Relaxed surfaces of IrCu7Pt12Pd12 (P4/mmm)

Miller indices refer to the conventional cell with roughly a = 7.7 Å, c = 7.7 Å. A slab's termination, or an adsorbate's site, needn't be the most stable one. Unless it was free, the lattice is the bulk crystal's, which may come from another functional.

A (111) slab (14 Cu, 2 Ir, 24 Pd and 24 Pt atoms), relaxed in r2SCAN with the first 32 atoms held:
64
Lattice="10.9194 0 0 5.4597 9.4363 0 0 0 21.0405" pbc="T T F"
Pt 1.357 0.807 5.938
Pd 4.066 0.757 5.921
Pd 6.853 0.757 5.921
Pt 9.562 0.807 5.938
Pt 2.756 3.102 5.929
Pt 8.164 3.102 5.929
Cu 10.919 3.096 5.883
Pt 9.583 5.431 5.948
Pt 12.256 5.431 5.948
Pd 4.098 5.47 5.918
Pd 6.822 5.47 5.918
Pd 5.46 7.855 5.899
Ir 5.46 3.113 5.992
Cu 8.182 7.833 5.986
Pd 10.919 7.777 5.953
Cu 13.657 7.833 5.986
Pt 5.46 1.549 8.144
Pt 9.564 3.892 8.142
Pt 12.275 3.892 8.142
Pd 6.835 8.606 8.137
Pd 15.004 8.606 8.137
Cu 2.73 1.539 8.157
Cu 8.19 1.539 8.157
Pt 10.919 1.53 8.171
Pd 4.085 3.909 8.177
Pd 6.835 3.909 8.177
Cu 5.46 6.257 8.157
Pd 8.215 6.257 8.157
Cu 10.919 6.257 8.157
Pd 13.624 6.257 8.157
Pt 9.564 8.623 8.173
Pt 12.275 8.623 8.173
Pd 4.082 7.024 10.341
Pd 6.837 7.024 10.341
Cu 10.919 9.417 10.345
Pt 4.099 2.325 10.365
Pt 6.82 2.325 10.365
Pd 1.376 2.353 10.369
Pd 9.544 2.353 10.369
Cu 2.72 4.691 10.396
Pd 5.46 4.671 10.368
Cu 8.2 4.691 10.396
Pd 10.919 4.709 10.362
Pt 9.559 7.058 10.362
Pt 12.28 7.058 10.362
Ir 5.46 9.401 10.419
Pt 8.169 9.41 10.366
Pt 13.67 9.41 10.366
Cu 10.919 3.148 12.503
Pd 1.374 0.749 12.632
Pt 4.127 0.744 12.553
Pt 6.792 0.744 12.553
Pd 9.545 0.749 12.632
Pd 2.775 3.148 12.591
Cu 5.46 3.129 12.583
Pd 8.144 3.148 12.591
Pt 4.109 5.486 12.583
Pt 6.81 5.486 12.583
Pd 9.519 5.508 12.597
Pd 12.32 5.508 12.597
Pt 5.46 7.828 12.583
Cu 8.184 7.83 12.573
Cu 13.654 7.83 12.573
Pt 10.919 7.872 12.562

A (111) slab (14 Cu, 2 Ir, 24 Pd and 24 Pt atoms), relaxed in r2SCAN with the first 32 atoms held:
64
Lattice="10.9194 0 0 5.4597 9.4363 0 0 0 21.0405" pbc="T T F"
Pd 1.37 0.733 5.905
Pd 9.55 0.733 5.905
Pd 2.777 3.134 5.938
Cu 5.46 3.112 5.935
Pd 8.142 3.134 5.938
Pt 4.108 5.473 5.932
Pt 6.812 5.473 5.932
Pd 9.519 5.488 5.938
Pd 12.32 5.488 5.938
Pt 5.46 7.824 5.942
Cu 8.187 7.817 5.943
Cu 13.652 7.817 5.943
Pt 10.919 7.854 5.947
Pt 4.126 0.728 5.962
Pt 6.794 0.728 5.962
Cu 10.919 3.136 6.023
Pd 5.46 4.663 8.136
Pd 1.375 2.341 8.153
Pt 4.104 2.302 8.157
Pt 6.816 2.302 8.157
Pd 9.544 2.341 8.153
Cu 2.73 4.678 8.156
Cu 8.19 4.678 8.156
Pd 10.919 4.693 8.177
Pd 4.085 7.015 8.16
Pd 6.835 7.015 8.16
Pt 9.564 7.054 8.156
Pt 12.275 7.054 8.156
Ir 5.46 9.396 8.156
Pt 8.173 9.396 8.156
Cu 10.919 9.396 8.156
Pt 13.666 9.396 8.156
Pt 10.919 1.526 10.339
Pd 4.073 3.911 10.32
Pd 6.846 3.911 10.32
Cu 2.738 1.524 10.388
Pt 5.46 1.512 10.374
Cu 8.181 1.524 10.388
Pt 9.569 3.878 10.379
Pt 12.27 3.878 10.379
Pd 8.21 6.247 10.367
Pd 13.629 6.247 10.367
Cu 5.46 6.251 10.433
Cu 10.919 6.251 10.385
Pd 6.824 8.596 10.377
Pt 9.56 8.605 10.363
Pt 12.279 8.605 10.363
Pd 15.015 8.596 10.377
Ir 5.46 3.101 12.509
Cu 8.176 7.821 12.538
Cu 13.663 7.821 12.538
Pd 4.069 0.743 12.611
Pd 6.85 0.743 12.611
Pt 1.356 0.796 12.583
Pt 9.564 0.796 12.583
Pt 2.759 3.091 12.586
Pt 8.161 3.091 12.586
Cu 10.919 3.083 12.639
Pt 9.582 5.416 12.576
Pt 12.257 5.416 12.576
Pd 4.096 5.451 12.611
Pd 6.823 5.451 12.611
Pd 5.46 7.847 12.636
Pd 10.919 7.762 12.583

A (111) slab with H2O added as an adsorbate (14 Cu, 2 H, 2 Ir, 1 O, 24 Pd and 24 Pt atoms), relaxed in r2SCAN with the first 32 atoms held:
67
Lattice="5.4597 9.4363 0 -5.4597 9.4363 0 0 0 21.0405" pbc="T T F"
Pd -1.401 5.488 5.938
Pd 1.401 5.488 5.938
Cu -2.733 7.817 5.943
Cu 2.733 7.817 5.943
Pt 0 7.854 5.947
Pd -4.09 10.169 5.905
Pd 4.09 10.169 5.905
Cu 0 12.548 5.935
Pd -2.683 12.57 5.938
Pd 2.683 12.57 5.938
Pt -1.352 14.91 5.932
Pt 1.352 14.91 5.932
Pt 0 17.26 5.942
Cu 0 3.136 6.023
Pt -1.334 10.164 5.962
Pt 1.334 10.164 5.962
Pd 0 14.099 8.136
Pd 0 4.693 8.177
Pt -1.356 7.054 8.156
Pt 1.356 7.054 8.156
Pt -2.746 9.396 8.156
Cu 0 9.396 8.156
Pt 2.746 9.396 8.156
Pt -1.356 11.738 8.157
Pt 1.356 11.738 8.157
Pd -4.085 11.778 8.153
Pd 4.085 11.778 8.153
Cu -2.73 14.114 8.156
Cu 2.73 14.114 8.156
Pd -1.375 16.451 8.16
Pd 1.375 16.451 8.16
Ir 0 18.832 8.156
Pt 0 1.527 10.342
Pd -1.378 13.339 10.338
Pd 1.377 13.339 10.338
Pt -1.351 3.882 10.374
Pt 1.35 3.882 10.374
Pd -2.708 6.245 10.361
Pd 2.707 6.245 10.361
Cu 0 6.256 10.386
Pd -4.096 8.596 10.38
Pt -1.358 8.61 10.36
Pt 1.358 8.61 10.36
Pd 4.095 8.596 10.38
Cu -2.723 10.962 10.387
Pt 0 10.97 10.387
Cu 2.723 10.962 10.387
Cu 0 15.687 10.424
Cu -2.743 7.815 12.544
Cu 2.742 7.815 12.544
Cu -0.001 3.087 12.639
Pt -1.337 5.427 12.583
Pt 1.336 5.427 12.583
Pd 0 7.77 12.587
Pt -4.109 10.223 12.59
Pd -1.408 10.168 12.605
Pd 1.407 10.168 12.604
Pt 4.108 10.223 12.59
Pt -2.735 12.522 12.585
Ir -0.001 12.513 12.598
Pt 2.733 12.522 12.585
Pd -1.376 14.905 12.597
Pd 1.375 14.905 12.598
Pd 0 17.276 12.64
O -0.002 12.66 14.784
H -0.776 13.214 14.966
H 0.776 13.205 14.979

A (111) slab with H2O added as an adsorbate (14 Cu, 2 H, 2 Ir, 1 O, 24 Pd and 24 Pt atoms), relaxed in r2SCAN with the first 32 atoms held:
67
Lattice="5.4597 9.4363 0 -5.4597 9.4363 0 0 0 21.0405" pbc="T T F"
Cu 0 3.096 5.883
Pt -1.336 5.431 5.948
Pt 1.336 5.431 5.948
Pt -4.102 10.244 5.938
Pd -1.393 10.193 5.921
Pd 1.393 10.193 5.921
Pt 4.102 10.244 5.938
Pt -2.704 12.538 5.929
Pt 2.704 12.538 5.929
Pd -1.362 14.906 5.918
Pd 1.362 14.906 5.918
Pd 0 17.292 5.899
Cu -2.737 7.833 5.986
Pd 0 7.777 5.953
Cu 2.737 7.833 5.986
Ir 0 12.549 5.992
Pt -1.356 3.892 8.142
Pt 1.356 3.892 8.142
Pd -4.085 8.606 8.137
Pd 4.085 8.606 8.137
Pt 0 10.985 8.144
Pt 0 1.53 8.171
Pd -2.704 6.257 8.157
Cu 0 6.257 8.157
Pd 2.704 6.257 8.157
Pt -1.356 8.623 8.173
Pt 1.356 8.623 8.173
Cu -2.73 10.975 8.157
Cu 2.73 10.975 8.157
Pd -1.375 13.345 8.177
Pd 1.375 13.345 8.177
Cu 0 15.694 8.157
Cu -0.001 9.411 10.347
Pd -1.378 16.455 10.343
Pd 1.381 16.457 10.34
Pd 0.003 4.705 10.358
Pt -1.357 7.055 10.363
Pt 1.362 7.059 10.362
Pt -2.748 9.406 10.366
Pt 2.757 9.411 10.378
Pd -4.079 11.787 10.368
Pt -1.357 11.758 10.367
Pt 1.364 11.757 10.364
Pd 4.085 11.784 10.373
Cu -2.736 14.126 10.398
Pd 0.003 14.104 10.37
Cu 2.744 14.128 10.392
Ir -0.01 18.844 10.448
Cu 0.016 3.149 12.494
Pd -1.388 5.496 12.603
Pd 1.404 5.5 12.601
Cu -2.723 7.818 12.574
Cu 2.74 7.818 12.561
Pt 0.005 7.866 12.571
Pd -4.057 10.172 12.638
Pt -1.325 10.179 12.561
Pt 1.32 10.178 12.556
Pd -2.683 12.579 12.598
Cu 0.005 12.561 12.589
Pd 2.692 12.582 12.587
Pt -1.344 14.913 12.591
Pt 1.361 14.908 12.587
Pt 0.023 17.244 12.583
Pd 4.125 10.169 12.691
H 2.837 10.291 14.992
O 3.8 10.397 14.994
H 3.938 11.339 15.158

A (111) slab with NH3 added as an adsorbate (14 Cu, 3 H, 2 Ir, 1 N, 24 Pd and 24 Pt atoms), relaxed in r2SCAN with the first 32 atoms held:
68
Lattice="5.4597 9.4363 0 -5.4597 9.4363 0 0 0 21.0405" pbc="T T F"
Pd -1.401 5.488 5.938
Pd 1.401 5.488 5.938
Cu -2.733 7.817 5.943
Cu 2.733 7.817 5.943
Pt 0 7.854 5.947
Pd -4.09 10.169 5.905
Pd 4.09 10.169 5.905
Cu 0 12.548 5.935
Pd -2.683 12.57 5.938
Pd 2.683 12.57 5.938
Pt -1.352 14.91 5.932
Pt 1.352 14.91 5.932
Pt 0 17.26 5.942
Cu 0 3.136 6.023
Pt -1.334 10.164 5.962
Pt 1.334 10.164 5.962
Pd 0 14.099 8.136
Pd 0 4.693 8.177
Pt -1.356 7.054 8.156
Pt 1.356 7.054 8.156
Pt -2.746 9.396 8.156
Cu 0 9.396 8.156
Pt 2.746 9.396 8.156
Pt -1.356 11.738 8.157
Pt 1.356 11.738 8.157
Pd -4.085 11.778 8.153
Pd 4.085 11.778 8.153
Cu -2.73 14.114 8.156
Cu 2.73 14.114 8.156
Pd -1.375 16.451 8.16
Pd 1.375 16.451 8.16
Ir 0 18.832 8.156
Pt 0 1.528 10.342
Pd -1.373 13.336 10.346
Pd 1.372 13.336 10.346
Pt -1.352 3.884 10.374
Pt 1.351 3.884 10.374
Pd -2.71 6.245 10.362
Pd 2.71 6.245 10.362
Cu 0 6.257 10.387
Pd -4.096 8.597 10.38
Pt -1.358 8.61 10.361
Pt 1.358 8.61 10.361
Pd 4.095 8.597 10.38
Cu -2.724 10.964 10.384
Pt 0 10.97 10.378
Cu 2.724 10.964 10.384
Cu 0 15.686 10.425
Cu -2.741 7.823 12.544
Cu 2.74 7.822 12.544
Cu -0.001 3.091 12.637
Pt -1.336 5.433 12.583
Pt 1.335 5.433 12.583
Pd -0.001 7.777 12.591
Pt -4.108 10.226 12.59
Pd -1.408 10.178 12.597
Pd 1.407 10.178 12.597
Pt 4.107 10.226 12.59
Pt -2.739 12.528 12.584
Ir -0.001 12.532 12.645
Pt 2.737 12.528 12.584
Pd -1.378 14.912 12.598
Pd 1.376 14.912 12.599
Pd 0 17.282 12.641
N -0.006 12.621 14.743
H 0.016 11.682 15.126
H -0.844 13.09 15.071
H 0.809 13.127 15.072

A (111) slab with NH3 added as an adsorbate (14 Cu, 3 H, 2 Ir, 1 N, 24 Pd and 24 Pt atoms), relaxed in r2SCAN with the first 32 atoms held:
68
Lattice="5.4597 9.4363 0 -5.4597 9.4363 0 0 0 21.0405" pbc="T T F"
Pd -1.401 5.488 5.938
Pd 1.401 5.488 5.938
Cu -2.733 7.817 5.943
Cu 2.733 7.817 5.943
Pt 0 7.854 5.947
Pd -4.09 10.169 5.905
Pd 4.09 10.169 5.905
Cu 0 12.548 5.935
Pd -2.683 12.57 5.938
Pd 2.683 12.57 5.938
Pt -1.352 14.91 5.932
Pt 1.352 14.91 5.932
Pt 0 17.26 5.942
Cu 0 3.136 6.023
Pt -1.334 10.164 5.962
Pt 1.334 10.164 5.962
Pd 0 14.099 8.136
Pd 0 4.693 8.177
Pt -1.356 7.054 8.156
Pt 1.356 7.054 8.156
Pt -2.746 9.396 8.156
Cu 0 9.396 8.156
Pt 2.746 9.396 8.156
Pt -1.356 11.738 8.157
Pt 1.356 11.738 8.157
Pd -4.085 11.778 8.153
Pd 4.085 11.778 8.153
Cu -2.73 14.114 8.156
Cu 2.73 14.114 8.156
Pd -1.375 16.451 8.16
Pd 1.375 16.451 8.16
Ir 0 18.832 8.156
Pt -0.005 1.533 10.343
Pd -1.377 13.338 10.323
Pd 1.399 13.348 10.32
Pt -1.334 3.913 10.428
Pt 1.362 3.876 10.382
Pd -2.692 6.243 10.381
Cu 0.001 6.236 10.401
Pd 2.719 6.243 10.36
Pd -4.095 8.59 10.372
Pt -1.35 8.602 10.358
Pt 1.366 8.602 10.355
Pd 4.099 8.595 10.381
Pt 0.006 10.946 10.373
Cu -2.723 10.955 10.388
Cu 2.732 10.965 10.384
Cu 0.004 15.683 10.425
Cu -2.751 7.834 12.509
Cu 2.752 7.802 12.542
Ir 0.007 12.52 12.511
Cu 0.029 3.052 12.62
Pt 1.378 5.416 12.59
Pd 0.017 7.748 12.571
Pd 1.396 10.141 12.61
Pt -4.094 10.213 12.589
Pd -1.386 10.161 12.61
Pt 4.109 10.215 12.593
Pt -2.691 12.51 12.593
Pt 2.681 12.481 12.597
Pd -1.358 14.879 12.61
Pd 1.354 14.874 12.601
Pd 0.009 17.267 12.638
Pt -1.341 5.358 12.688
N -1.321 5.617 14.819
H -1.778 6.475 15.105
H -1.816 4.828 15.221
H -0.364 5.622 15.159
